Relaxed point defects in Pt3Ta2Se8 (Pbam)

Each is one defect in a periodic cell, named by the atoms that it adds and removes. Nearby atoms may have rearranged, and its site needn't be the most stable one. Unless it was free, the lattice is the bulk crystal's, which may come from another functional.

One Se vacancy (Pt18Se47Ta12, charge +2), loosely relaxed in r2SCAN+rVV10:
77
Lattice="0 0 10.6954 10.788 0 0 0 15.1291 0" pbc="T T T"
Se 2.497 0.133 0.018
Pt 6.8 3.294 0.001
Pt 1.402 4.242 -0.001
Se 4.973 5.161 0.004
Pt 5.383 7.557 0.005
Se 2.925 7.652 0.009
Se 5.778 9.953 0.026
Pt 9.376 10.877 -0.001
Se 8.372 15.03 -0.001
Pt 0.043 15.109 0.023
Pt 3.983 11.838 0.127
Se 0.485 12.7 0.075
Se 5.939 1.803 1.783
Ta 8.521 1.82 1.785
Se 2.751 3.176 1.781
Se 8.156 4.364 1.782
Se 0.547 5.74 1.783
Ta 3.125 5.727 1.783
Ta 7.663 9.389 1.781
Se 10.251 9.383 1.78
Se 8.045 11.949 1.783
Ta 2.39 13.396 1.79
Se 4.949 13.357 1.776
Pt 3.997 11.853 3.444
Se 5.777 9.961 3.515
Se 0.485 12.684 3.512
Se 2.495 0.136 3.561
Se 10.383 2.365 3.571
Pt 6.804 3.291 3.563
Pt 1.409 4.246 3.564
Se 4.979 5.167 3.577
Se 7.857 7.483 3.569
Pt 5.395 7.563 3.572
Se 2.935 7.652 3.551
Pt 9.381 10.877 3.563
Se 8.37 15.019 3.559
Pt 0.04 15.094 3.567
Se 5.928 1.807 5.345
Se 0.541 5.74 5.344
Ta 3.123 5.739 5.349
Ta 7.643 9.408 5.331
Se 10.234 9.387 5.349
Se 2.653 10.769 5.251
Se 8.036 11.956 5.341
Ta 2.237 13.322 5.316
Se 4.795 13.274 5.315
Ta 8.518 1.815 5.351
Se 2.751 3.184 5.351
Se 8.144 4.363 5.351
Se 2.454 0.085 7.141
Se 10.368 2.389 7.13
Pt 6.789 3.294 7.13
Pt 1.402 4.253 7.13
Se 4.971 5.169 7.141
Se 7.85 7.498 7.125
Pt 5.39 7.564 7.123
Se 2.93 7.654 7.129
Se 5.797 9.959 7.118
Pt 9.365 10.879 7.128
Pt 3.972 11.805 7.127
Se 0.41 12.721 7.131
Se 8.33 15.035 7.124
Pt 10.784 15.117 7.139
Se 5.929 1.802 8.918
Ta 8.514 1.824 8.909
Se 2.745 3.179 8.91
Se 8.139 4.37 8.911
Se 0.543 5.745 8.917
Ta 3.122 5.735 8.921
Ta 7.647 9.405 8.913
Se 10.241 9.397 8.907
Se 8.035 11.956 8.916
Ta 2.234 13.327 8.937
Se 4.785 13.264 8.95
Se 2.651 10.77 8.997
Se 10.374 2.376 10.691
Se 7.845 7.485 10.688

One Se vacancy (Pt18Se47Ta12, charge -2), relaxed in r2SCAN+rVV10:
77
Lattice="0 0 10.6954 10.788 0 0 0 15.1291 0" pbc="T T T"
Se 10.354 2.373 0.004
Pt 6.785 3.279 0.004
Pt 1.389 4.258 0.01
Se 4.956 5.172 0.012
Pt 5.388 7.573 0.01
Se 2.92 7.67 0.023
Se 5.803 9.982 0.005
Se 0.484 12.703 0.027
Se 8.346 15.01 0.004
Pt 3.97 11.886 0.125
Se 5.924 1.782 1.78
Ta 8.507 1.792 1.791
Se 2.739 3.188 1.796
Se 8.135 4.349 1.792
Ta 3.109 5.745 1.804
Se 0.528 5.758 1.789
Ta 7.673 9.396 1.77
Se 10.273 9.365 1.766
Se 8.062 11.943 1.769
Ta 2.36 13.348 1.768
Se 4.911 13.377 1.799
Se 7.843 7.469 3.544
Se 5.792 9.98 3.52
Pt 9.391 10.856 3.549
Pt 3.995 11.906 3.492
Se 0.496 12.684 3.519
Se 2.476 0.12 3.565
Se 10.359 2.362 3.574
Pt 6.785 3.259 3.569
Pt 1.385 4.258 3.571
Se 4.962 5.162 3.575
Pt 5.384 7.567 3.551
Se 2.916 7.675 3.565
Se 8.346 14.993 3.571
Pt 0.021 15.092 3.584
Se 8.12 4.341 5.345
Ta 3.111 5.745 5.343
Ta 7.646 9.392 5.321
Se 10.226 9.357 5.334
Se 2.675 10.762 5.274
Se 8.039 11.94 5.329
Ta 2.293 13.289 5.324
Se 5.918 1.769 5.352
Ta 8.51 1.791 5.351
Se 2.737 3.19 5.354
Se 0.528 5.753 5.355
Se 4.892 13.328 5.42
Se 2.448 0.086 7.123
Se 10.349 2.385 7.132
Pt 6.773 3.274 7.133
Pt 1.392 4.266 7.138
Se 4.948 5.159 7.137
Se 7.836 7.464 7.112
Pt 5.377 7.557 7.125
Se 2.913 7.663 7.136
Se 5.809 9.951 7.113
Pt 9.38 10.854 7.119
Pt 3.984 11.811 7.145
Se 0.446 12.722 7.127
Se 8.309 15.009 7.136
Pt 10.775 15.115 7.148
Se 5.92 1.775 8.925
Ta 8.504 1.803 8.907
Se 2.733 3.197 8.919
Se 8.117 4.353 8.911
Ta 3.11 5.75 8.926
Se 0.526 5.767 8.927
Se 10.236 9.347 8.901
Ta 7.654 9.382 8.904
Se 8.043 11.933 8.903
Ta 2.303 13.292 8.928
Se 4.882 13.319 8.876
Se 2.657 10.762 9.005
Se 2.485 0.126 10.692
Se 7.848 7.469 10.687
Pt 9.394 10.859 10.679
Pt 0.026 15.108 10.688

One Se vacancy (Pt18Se47Ta12, charge -1, atomic moments summing to 0.8 μB), loosely relaxed in r2SCAN+rVV10:
77
Lattice="0 0 10.6954 10.788 0 0 0 15.1291 0" pbc="T T T"
Pt 6.793 3.286 0
Pt 1.394 4.256 0.001
Se 4.965 5.17 0.004
Se 7.847 7.474 0.004
Pt 5.388 7.571 0.011
Se 2.924 7.666 0.013
Se 5.795 9.978 0.02
Se 0.478 12.7 0.042
Se 8.351 15.016 -0.001
Pt 3.968 11.877 0.135
Se 5.931 1.791 1.779
Ta 8.512 1.804 1.783
Se 2.741 3.187 1.786
Se 8.144 4.356 1.785
Ta 3.117 5.74 1.787
Se 0.537 5.753 1.782
Ta 7.671 9.397 1.782
Se 10.267 9.373 1.781
Se 8.054 11.944 1.78
Ta 2.357 13.358 1.78
Se 4.912 13.38 1.79
Se 5.791 9.977 3.533
Pt 3.975 11.89 3.455
Se 0.483 12.693 3.521
Se 2.479 0.119 3.573
Se 10.365 2.368 3.57
Pt 6.791 3.279 3.565
Pt 1.393 4.256 3.565
Se 4.966 5.166 3.57
Se 7.844 7.474 3.56
Pt 5.386 7.568 3.552
Se 2.921 7.667 3.553
Pt 9.388 10.861 3.564
Se 8.347 15.01 3.563
Pt 0.022 15.1 3.573
Se 5.925 1.781 5.345
Ta 8.51 1.803 5.348
Se 8.129 4.35 5.347
Ta 3.116 5.747 5.341
Se 0.534 5.754 5.345
Ta 7.644 9.393 5.336
Se 10.224 9.361 5.348
Se 2.651 10.754 5.256
Se 8.041 11.94 5.342
Ta 2.283 13.279 5.327
Se 2.741 3.193 5.35
Se 4.867 13.292 5.397
Se 2.45 0.066 7.133
Se 10.357 2.383 7.129
Pt 6.779 3.282 7.13
Pt 1.394 4.264 7.131
Se 4.956 5.159 7.133
Se 7.838 7.472 7.128
Pt 5.38 7.556 7.13
Se 2.918 7.661 7.129
Se 5.803 9.95 7.125
Pt 9.377 10.858 7.13
Pt 3.965 11.787 7.138
Se 0.437 12.717 7.131
Se 8.311 15.018 7.128
Pt 10.776 15.111 7.135
Se 5.928 1.783 8.92
Ta 8.51 1.807 8.904
Se 2.739 3.195 8.912
Se 8.13 4.356 8.908
Ta 3.116 5.748 8.918
Se 0.535 5.758 8.918
Ta 7.647 9.389 8.92
Se 10.228 9.355 8.912
Se 8.043 11.936 8.915
Ta 2.287 13.281 8.94
Se 4.858 13.285 8.883
Se 2.641 10.752 9.013
Se 2.488 0.121 10.694
Se 10.364 2.373 10.692
Pt 9.39 10.861 10.692
Pt 0.029 15.107 10.686

One Se vacancy (Pt18Se47Ta12, charge +1, atomic moments summing to 0.7 μB), loosely relaxed in r2SCAN+rVV10:
77
Lattice="0 0 10.6954 10.788 0 0 0 15.1291 0" pbc="T T T"
Se 2.501 0.136 0.004
Pt 6.804 3.294 -0.001
Se 4.975 5.166 0.001
Pt 5.392 7.562 0.003
Se 2.932 7.659 0.008
Se 5.793 9.96 0.025
Pt 0.045 15.111 0.015
Pt 3.989 11.849 0.132
Se 0.487 12.702 0.063
Se 5.943 1.803 1.782
Ta 8.523 1.821 1.781
Se 2.753 3.182 1.78
Se 8.156 4.366 1.781
Se 0.549 5.745 1.779
Ta 3.128 5.733 1.779
Ta 7.676 9.391 1.781
Se 10.265 9.382 1.78
Se 8.055 11.946 1.779
Ta 2.384 13.403 1.781
Se 4.947 13.371 1.773
Pt 3.996 11.86 3.429
Se 2.937 7.66 3.548
Se 5.793 9.965 3.522
Se 0.49 12.695 3.504
Se 2.499 0.137 3.562
Se 10.379 2.373 3.569
Pt 6.806 3.294 3.562
Pt 1.41 4.252 3.562
Se 4.977 5.17 3.571
Se 7.861 7.481 3.566
Pt 5.398 7.566 3.565
Pt 9.391 10.873 3.562
Se 8.371 15.024 3.559
Pt 0.043 15.105 3.56
Se 2.654 10.769 5.244
Se 5.935 1.801 5.342
Ta 8.519 1.82 5.349
Se 2.755 3.192 5.349
Se 0.546 5.749 5.34
Ta 3.125 5.746 5.344
Ta 7.651 9.401 5.334
Se 10.238 9.379 5.349
Se 8.045 11.95 5.339
Ta 2.246 13.31 5.32
Se 4.806 13.27 5.32
Se 8.144 4.366 5.35
Se 2.455 0.079 7.135
Se 10.369 2.39 7.128
Pt 6.792 3.293 7.129
Pt 1.406 4.26 7.127
Se 4.971 5.169 7.135
Se 7.855 7.489 7.124
Pt 5.395 7.565 7.121
Se 2.934 7.662 7.127
Se 5.806 9.958 7.121
Pt 9.374 10.873 7.127
Pt 3.974 11.799 7.125
Se 0.419 12.72 7.127
Se 8.328 15.034 7.125
Pt 10.785 15.117 7.13
Se 5.936 1.799 8.917
Ta 8.518 1.823 8.905
Se 2.751 3.189 8.908
Se 8.142 4.368 8.909
Ta 3.125 5.744 8.915
Se 0.546 5.751 8.913
Ta 7.653 9.398 8.913
Se 10.241 9.382 8.907
Se 8.044 11.948 8.914
Ta 2.244 13.31 8.935
Se 4.799 13.265 8.937
Se 2.652 10.766 9.002
Se 10.376 2.378 10.689
Pt 1.406 4.25 10.692
Se 7.853 7.482 10.69
Pt 9.389 10.872 10.692
Se 8.372 15.028 10.694

One Se vacancy (Pt18Se47Ta12), loosely relaxed in r2SCAN+rVV10:
77
Lattice="0 0 10.6954 10.788 0 0 0 15.1291 0" pbc="T T T"
Se 2.752 0.184 0.003
Se 10.497 2.229 0.002
Pt 6.863 3.226 0.002
Pt 1.408 4.219 0.001
Se 4.997 5.143 0.004
Se 2.905 7.653 -0.001
Pt 3.901 11.897 0.001
Pt 0.396 14.847 0
Se 2.479 10.894 1.735
Ta 2.235 13.469 1.718
Se 6.008 1.737 1.78
Ta 8.595 1.766 1.776
Se 2.769 3.181 1.794
Se 8.194 4.314 1.774
Se 0.554 5.728 1.769
Ta 3.136 5.729 1.765
Ta 7.607 9.399 1.817
Se 10.197 9.381 1.787
Se 8.015 11.954 1.763
Se 4.809 13.315 1.829
Pt 0.002 0.034 3.503
Pt 5.393 7.568 3.542
Se 0.379 12.774 3.499
Se 2.462 0.12 3.589
Se 10.374 2.423 3.578
Pt 6.817 3.279 3.557
Pt 1.423 4.263 3.567
Se 4.989 5.165 3.558
Se 7.848 7.488 3.571
Se 2.934 7.651 3.552
Se 5.754 9.974 3.562
Pt 9.343 10.895 3.562
Pt 3.894 11.819 3.565
Se 8.342 15.033 3.579
Ta 8.522 1.835 5.35
Se 2.769 3.197 5.349
Se 8.129 4.38 5.35
Ta 3.144 5.745 5.349
Se 0.564 5.762 5.348
Ta 7.619 9.413 5.343
Se 10.202 9.406 5.348
Se 2.537 10.751 5.347
Se 7.998 11.964 5.343
Ta 2.203 13.296 5.346
Se 4.783 13.286 5.349
Se 5.941 1.802 5.351
Se 2.456 0.121 7.109
Se 10.373 2.424 7.125
Pt 6.817 3.281 7.143
Pt 1.424 4.264 7.13
Se 4.989 5.165 7.148
Se 7.846 7.486 7.115
Se 2.932 7.653 7.144
Se 5.752 9.975 7.117
Pt 9.342 10.896 7.128
Pt 3.887 11.823 7.133
Se 8.337 15.031 7.116
Pt 10.784 0.035 7.197
Pt 5.391 7.568 7.154
Se 0.378 12.774 7.192
Se 6.005 1.742 8.92
Ta 8.595 1.763 8.919
Se 2.769 3.181 8.906
Se 8.196 4.313 8.929
Se 0.555 5.729 8.927
Ta 3.136 5.729 8.932
Ta 7.604 9.397 8.868
Se 10.193 9.379 8.901
Se 8.009 11.952 8.924
Se 4.805 13.317 8.866
Se 2.471 10.898 8.964
Ta 2.232 13.471 8.98
Se 7.814 7.508 10.692
Pt 5.36 7.559 10.693
Se 5.753 9.966 10.689
Pt 9.298 10.82 10.691
Se 8.643 14.882 10.693
